Relaxed crystal structures

Pd3Bi2S2 (C2/m), relaxed in r2SCAN:
{"group": "C2/m", "cell": {"a": 11.885, "b": 8.418, "c": 8.329, "beta": 134.21}, "sites": [["Pd", "4e", 0.25, 0.25, 0], ["Pd", "4g", 0, 0.2233, 0], ["Pd", "4i", 0.4723, 0, 0.6943], ["Bi", "4i", 0.2468, 0, 0.2355], ["Bi", "4i", 0.2804, 0, 0.7842], ["S", "8j", 0.023, 0.2216, 0.3038]]}

BaPd2Bi2 (P4/nmm), relaxed in r2SCAN:
{"group": "P4/nmm", "origin": 2, "cell": {"a": 4.924, "c": 10.951}, "sites": [["Ba", "2c", 0.25, 0.25, 0.2407], ["Pd", "2a", 0.75, 0.25, 0], ["Pd", "2c", 0.25, 0.25, 0.6246], ["Bi", "2b", 0.75, 0.25, 0.5], ["Bi", "2c", 0.25, 0.25, 0.8785]]}

BaPdBi (P63/mmc), relaxed in r2SCAN:
{"group": "P6_3/mmc", "cell": {"a": 4.721, "c": 9.897}, "sites": [["Ba", "2a", 0, 0, 0], ["Pd", "2c", "1/3", "2/3", 0.25], ["Bi", "2d", "1/3", "2/3", 0.75]]}

Ba2PdBiS (P63/mmc), relaxed in r2SCAN:
{"group": "P6_3/mmc", "cell": {"a": 4.661, "c": 17.329}, "sites": [["Ba", "4f", "1/3", "2/3", 0.105], ["Pd", "2b", 0, 0, 0.25], ["Bi", "2d", "1/3", "2/3", 0.75], ["S", "2a", 0, 0, 0]]}

Ba3Pd2Bi2S (R-3m), relaxed in r2SCAN:
{"group": "R-3m", "cell": {"a": 4.683, "c": 40.924}, "sites": [["Ba", "3b", 0, 0, 0.5], ["Ba", "6c", 0, 0, 0.3776], ["Pd", "6c", 0, 0, 0.1066], ["Bi", "6c", 0, 0, 0.2283], ["S", "3a", 0, 0, 0]]}

SrPdBi (Pnma), relaxed in r2SCAN:
{"group": "Pnma", "cell": {"a": 7.924, "b": 4.863, "c": 8.242}, "sites": [["Sr", "4c", -0.0101, 0.25, 0.7006], ["Pd", "4c", 0.1871, 0.25, 0.0816], ["Bi", "4c", 0.3098, 0.25, 0.4084]]}

Sr3Pd2Bi2S (R-3m), relaxed in r2SCAN:
{"group": "R-3m", "cell": {"a": 4.586, "c": 38.271}, "sites": [["Sr", "3b", 0, 0, 0.5], ["Sr", "6c", 0, 0, 0.3767], ["Pd", "6c", 0, 0, 0.1083], ["Bi", "6c", 0, 0, 0.2298], ["S", "3a", 0, 0, 0]]}

Ba3Pd2Bi2S (P63/mmc), relaxed in r2SCAN:
{"group": "P6_3/mmc", "cell": {"a": 4.69, "c": 27.139}, "sites": [["Ba", "2c", "1/3", "2/3", 0.25], ["Ba", "4f", "1/3", "2/3", 0.0667], ["Pd", "4e", 0, 0, 0.1595], ["Bi", "4f", "1/3", "2/3", 0.6584], ["S", "2a", 0, 0, 0]]}

Ba3Pd2Bi2S (P63/mmc), relaxed in PBEsol:
{"group": "P6_3/mmc", "cell": {"a": 4.643, "c": 26.596}, "sites": [["Ba", "2c", "1/3", "2/3", 0.25], ["Ba", "4f", "1/3", "2/3", 0.0666], ["Pd", "4e", 0, 0, 0.1581], ["Bi", "4f", "1/3", "2/3", 0.659], ["S", "2a", 0, 0, 0]]}

Ba3Pd2Bi2S (Cmcm), relaxed in r2SCAN:
{"group": "Cmcm", "cell": {"a": 4.763, "b": 12.683, "c": 16.848}, "sites": [["Ba", "8f", 0, 0.4238, 0.1161], ["Ba", "4c", 0, 0.1638, 0.25], ["Pd", "8f", 0, 0.705, 0.086], ["Bi", "8f", 0, 0.1386, 0.0362], ["S", "4c", 0, 0.9114, 0.25]]}

Ba3Pd2Bi2S (R-3m), relaxed in r2SCAN:
{"group": "R-3m", "cell": {"a": 4.69, "c": 81.455}, "sites": [["Ba", "3a", 0, 0, 0], ["Ba", "3b", 0, 0, 0.5], ["Ba", "6c", 0, 0, 0.3776], ["Ba", "6c", 0, 0, 0.4389], ["Pd", "6c", 0, 0, 0.258], ["Pd", "6c", 0, 0, 0.1971], ["Bi", "6c", 0, 0, 0.0749], ["Bi", "6c", 0, 0, 0.136], ["S", "6c", 0, 0, 0.3112]]}
